Relaxed structures from a DFT study of SiCl2CH3 adsorbed on Mo(110)

They can include metastable forms and reference structures, such as a clean host or a free molecule. Learned potentials proposed many of the starting structures, and made any amorphous part.

A slab (CCl2H3Mo64Si), relaxed in rev-vdW-DF2 with the first 32 atoms held:
71
Lattice="10.9074 0 0 -3.6358 10.2836 0 0 0 25" pbc="T T F"
Mo 0 0 6
Mo 2.727 0 6
Mo 5.454 0 6
Mo 8.181 0 6
Mo -0.909 2.571 6
Mo 1.818 2.571 6
Mo 4.545 2.571 6
Mo 7.272 2.571 6
Mo -1.818 5.142 6
Mo 0.909 5.142 6
Mo 3.636 5.142 6
Mo 6.363 5.142 6
Mo -2.727 7.713 6
Mo 0 7.713 6
Mo 2.727 7.713 6
Mo 5.454 7.713 6
Mo 0.909 1.285 8.226
Mo 3.636 1.285 8.226
Mo 6.363 1.285 8.226
Mo 9.089 1.285 8.226
Mo 0 3.856 8.226
Mo 2.727 3.856 8.226
Mo 5.454 3.856 8.226
Mo 8.181 3.856 8.226
Mo -0.909 6.427 8.226
Mo 1.818 6.427 8.226
Mo 4.545 6.427 8.226
Mo 7.272 6.427 8.226
Mo -1.818 8.998 8.226
Mo 0.909 8.998 8.226
Mo 3.636 8.998 8.226
Mo 6.363 8.998 8.226
Mo 3.635 5.142 10.444
Mo 0 0 10.461
Mo 5.455 0.001 10.49
Mo 8.182 0.006 10.457
Mo -0.906 2.57 10.465
Mo 1.826 2.563 10.462
Mo 4.545 2.564 10.471
Mo 7.282 2.573 10.46
Mo -1.818 5.141 10.468
Mo 0.912 5.14 10.463
Mo 6.36 5.143 10.464
Mo -0.01 7.709 10.458
Mo 2.728 7.718 10.469
Mo 5.445 7.721 10.462
Mo 8.177 7.714 10.464
Mo -0.911 10.277 10.455
Mo 0.931 1.276 12.598
Mo 6.434 1.276 12.607
Mo 9.088 1.294 12.612
Mo -0.006 3.853 12.606
Mo 2.72 3.873 12.6
Mo 5.448 3.904 12.57
Mo 8.203 3.867 12.598
Mo -0.935 6.416 12.596
Mo 1.827 6.38 12.575
Mo 4.554 6.413 12.598
Mo 7.279 6.431 12.606
Mo -1.817 8.99 12.611
Mo 0.837 8.998 12.596
Mo 6.341 9.008 12.598
Mo 3.608 1.341 12.66
Mo 3.663 8.946 12.66
Cl 5.089 1.647 14.789
Cl 2.169 8.584 14.775
H -0.596 9.777 15.571
Si 1.754 10.242 16.46
C -0.101 9.847 16.555
H 3.033 0.349 17.144
H -0.242 8.89 17.087

A slab (CCl2H3Mo64Si), relaxed in rev-vdW-DF2 with the first 32 atoms held:
71
Lattice="10.9074 0 0 -3.6358 10.2836 0 0 0 25" pbc="T T F"
Mo 0 0 6
Mo 2.727 0 6
Mo 5.454 0 6
Mo 8.181 0 6
Mo -0.909 2.571 6
Mo 1.818 2.571 6
Mo 4.545 2.571 6
Mo 7.272 2.571 6
Mo -1.818 5.142 6
Mo 0.909 5.142 6
Mo 3.636 5.142 6
Mo 6.363 5.142 6
Mo -2.727 7.713 6
Mo 0 7.713 6
Mo 2.727 7.713 6
Mo 5.454 7.713 6
Mo 0.909 1.285 8.226
Mo 3.636 1.285 8.226
Mo 6.363 1.285 8.226
Mo 9.089 1.285 8.226
Mo 0 3.856 8.226
Mo 2.727 3.856 8.226
Mo 5.454 3.856 8.226
Mo 8.181 3.856 8.226
Mo -0.909 6.427 8.226
Mo 1.818 6.427 8.226
Mo 4.545 6.427 8.226
Mo 7.272 6.427 8.226
Mo -1.818 8.998 8.226
Mo 0.909 8.998 8.226
Mo 3.636 8.998 8.226
Mo 6.363 8.998 8.226
Mo 9.085 5.123 10.447
Mo 0.016 7.723 10.448
Mo 2.728 0.001 10.453
Mo 5.452 0.007 10.461
Mo 8.178 0.002 10.472
Mo 1.808 2.58 10.474
Mo 4.542 2.573 10.455
Mo 7.264 2.57 10.461
Mo 9.996 2.567 10.464
Mo 3.624 5.148 10.473
Mo 6.362 5.141 10.453
Mo 0.896 5.151 10.47
Mo -2.718 7.706 10.464
Mo 2.73 7.716 10.464
Mo 5.459 7.708 10.467
Mo -3.63 10.28 10.467
Mo 0.916 1.246 12.589
Mo 3.638 1.279 12.604
Mo 6.349 1.295 12.606
Mo 9.077 1.267 12.591
Mo 2.754 3.837 12.574
Mo 5.461 3.857 12.604
Mo 8.153 3.86 12.584
Mo -0.913 6.43 12.629
Mo 4.585 6.434 12.589
Mo 7.274 6.428 12.612
Mo -1.818 8.996 12.612
Mo 0.897 9.023 12.585
Mo 3.648 9.016 12.591
Mo 6.364 8.997 12.604
Mo -0.029 3.827 12.679
Mo 1.837 6.464 12.678
Si -0.045 5.82 14.855
Cl 0.225 3.618 15.234
Cl 2.126 6.286 15.232
C -0.769 6.338 16.51
H -1.809 5.982 16.562
H -0.772 7.436 16.564
H -0.195 5.926 17.352

A slab (CCl2H3Mo64Si), relaxed in rev-vdW-DF2 with the first 32 atoms held:
71
Lattice="10.9074 0 0 -3.6358 10.2836 0 0 0 25" pbc="T T F"
Mo 0 0 6
Mo 2.727 0 6
Mo 5.454 0 6
Mo 8.181 0 6
Mo -0.909 2.571 6
Mo 1.818 2.571 6
Mo 4.545 2.571 6
Mo 7.272 2.571 6
Mo -1.818 5.142 6
Mo 0.909 5.142 6
Mo 3.636 5.142 6
Mo 6.363 5.142 6
Mo -2.727 7.713 6
Mo 0 7.713 6
Mo 2.727 7.713 6
Mo 5.454 7.713 6
Mo 0.909 1.285 8.226
Mo 3.636 1.285 8.226
Mo 6.363 1.285 8.226
Mo 9.089 1.285 8.226
Mo 0 3.856 8.226
Mo 2.727 3.856 8.226
Mo 5.454 3.856 8.226
Mo 8.181 3.856 8.226
Mo -0.909 6.427 8.226
Mo 1.818 6.427 8.226
Mo 4.545 6.427 8.226
Mo 7.272 6.427 8.226
Mo -1.818 8.998 8.226
Mo 0.909 8.998 8.226
Mo 3.636 8.998 8.226
Mo 6.363 8.998 8.226
Mo -0.909 2.571 10.444
Mo -0.002 0.003 10.464
Mo 8.17 0.005 10.462
Mo 1.824 2.573 10.471
Mo 4.545 2.57 10.49
Mo 7.266 2.568 10.469
Mo -1.816 5.14 10.463
Mo 0.919 5.136 10.462
Mo 3.641 5.146 10.455
Mo 6.363 5.152 10.458
Mo -2.727 7.713 10.468
Mo 0.002 7.71 10.465
Mo 2.727 7.713 10.461
Mo 5.452 7.715 10.464
Mo -0.908 10.273 10.46
Mo 1.813 10.28 10.457
Mo 3.669 1.221 12.607
Mo 0.862 1.275 12.57
Mo 9.106 1.282 12.598
Mo -0.017 3.858 12.6
Mo 5.431 3.924 12.597
Mo 8.228 3.864 12.575
Mo -0.907 6.434 12.606
Mo 1.834 6.41 12.598
Mo 4.552 6.428 12.611
Mo 7.274 6.455 12.596
Mo -1.82 8.973 12.598
Mo 0.9 8.997 12.612
Mo 3.619 9.015 12.598
Mo 6.361 8.99 12.606
Mo 6.421 1.277 12.659
Mo 2.664 3.864 12.659
Cl 2.871 2.363 14.789
Cl 6.264 2.804 14.776
H 4.233 5.006 15.584
Si 4.563 2.629 16.462
C 4.319 4.509 16.567
H 3.402 4.72 17.144
H 5.167 4.956 17.113

A slab (CCl2H3Mo64Si), relaxed in rev-vdW-DF2 with the first 32 atoms held:
71
Lattice="10.9074 0 0 -3.6358 10.2836 0 0 0 25" pbc="T T F"
Mo 0 0 6
Mo 2.727 0 6
Mo 5.454 0 6
Mo 8.181 0 6
Mo -0.909 2.571 6
Mo 1.818 2.571 6
Mo 4.545 2.571 6
Mo 7.272 2.571 6
Mo -1.818 5.142 6
Mo 0.909 5.142 6
Mo 3.636 5.142 6
Mo 6.363 5.142 6
Mo -2.727 7.713 6
Mo 0 7.713 6
Mo 2.727 7.713 6
Mo 5.454 7.713 6
Mo 0.909 1.285 8.226
Mo 3.636 1.285 8.226
Mo 6.363 1.285 8.226
Mo 9.089 1.285 8.226
Mo 0 3.856 8.226
Mo 2.727 3.856 8.226
Mo 5.454 3.856 8.226
Mo 8.181 3.856 8.226
Mo -0.909 6.427 8.226
Mo 1.818 6.427 8.226
Mo 4.545 6.427 8.226
Mo 7.272 6.427 8.226
Mo -1.818 8.998 8.226
Mo 0.909 8.998 8.226
Mo 3.636 8.998 8.226
Mo 6.363 8.998 8.226
Mo -0.898 2.605 10.428
Mo 2.704 7.686 10.424
Mo 0.013 0.001 10.479
Mo 2.729 0.001 10.474
Mo 5.453 0 10.47
Mo 8.186 0.005 10.451
Mo 1.834 2.565 10.466
Mo 4.569 2.564 10.463
Mo 7.259 2.565 10.456
Mo 0.899 5.144 10.471
Mo 3.638 5.131 10.461
Mo 6.363 5.136 10.462
Mo 9.085 5.148 10.478
Mo -0.014 7.731 10.451
Mo 5.452 7.708 10.463
Mo 8.172 7.709 10.456
Mo 3.696 1.242 12.631
Mo 0.84 1.349 12.634
Mo 9.118 1.326 12.58
Mo 0.095 3.804 12.633
Mo 5.495 3.844 12.608
Mo 2.722 3.889 12.598
Mo 8.137 3.909 12.633
Mo 1.838 6.424 12.578
Mo 4.563 6.406 12.614
Mo -0.961 6.478 12.641
Mo 7.193 6.492 12.608
Mo 3.595 8.939 12.594
Mo -1.784 8.953 12.645
Mo 0.957 8.962 12.613
Mo 6.365 1.263 12.692
Mo 6.318 8.995 12.672
Si 4.55 10.277 14.431
Cl 2.134 0.386 14.531
Cl -1.218 4.745 14.527
C 4.569 10.271 16.32
H 7.176 0.013 16.706
H 8.749 0.866 16.695
H 5.063 9.361 16.689

A slab (CCl2H3Mo64Si), relaxed in rev-vdW-DF2 with the first 32 atoms held:
71
Lattice="10.9074 0 0 -3.6358 10.2836 0 0 0 25" pbc="T T F"
Mo 0 0 6
Mo 2.727 0 6
Mo 5.454 0 6
Mo 8.181 0 6
Mo -0.909 2.571 6
Mo 1.818 2.571 6
Mo 4.545 2.571 6
Mo 7.272 2.571 6
Mo -1.818 5.142 6
Mo 0.909 5.142 6
Mo 3.636 5.142 6
Mo 6.363 5.142 6
Mo -2.727 7.713 6
Mo 0 7.713 6
Mo 2.727 7.713 6
Mo 5.454 7.713 6
Mo 0.909 1.285 8.226
Mo 3.636 1.285 8.226
Mo 6.363 1.285 8.226
Mo 9.089 1.285 8.226
Mo 0 3.856 8.226
Mo 2.727 3.856 8.226
Mo 5.454 3.856 8.226
Mo 8.181 3.856 8.226
Mo -0.909 6.427 8.226
Mo 1.818 6.427 8.226
Mo 4.545 6.427 8.226
Mo 7.272 6.427 8.226
Mo -1.818 8.998 8.226
Mo 0.909 8.998 8.226
Mo 3.636 8.998 8.226
Mo 6.363 8.998 8.226
Mo 0.915 5.144 10.45
Mo 0 -0.001 10.467
Mo 2.716 0.009 10.474
Mo 5.448 0.005 10.457
Mo 8.181 0.004 10.465
Mo -0.897 2.563 10.474
Mo 1.815 2.567 10.501
Mo 4.545 2.578 10.45
Mo 7.267 2.57 10.451
Mo -1.811 5.138 10.457
Mo 3.639 5.146 10.46
Mo 6.366 5.144 10.46
Mo -2.724 7.714 10.465
Mo 0.001 7.708 10.451
Mo 2.728 7.717 10.46
Mo 5.452 7.711 10.47
Mo 3.686 1.228 12.629
Mo 6.335 1.287 12.602
Mo 9.065 1.262 12.575
Mo -0.071 3.884 12.629
Mo 2.755 3.897 12.609
Mo 5.478 3.857 12.594
Mo 8.129 3.866 12.592
Mo -0.898 6.401 12.602
Mo 4.555 6.442 12.592
Mo 7.269 6.421 12.609
Mo 1.811 6.45 12.594
Mo -1.832 8.967 12.574
Mo 0.935 8.953 12.592
Mo 3.63 8.993 12.609
Mo 6.341 8.968 12.598
Mo 0.903 1.277 12.694
H 3.484 3.318 14.734
H 1.969 4.388 14.73
Cl 2.441 0.671 14.808
Cl -0.184 2.524 14.806
C 2.674 3.78 15.368
H 3.178 4.5 16.032
Si 1.72 2.434 16.319
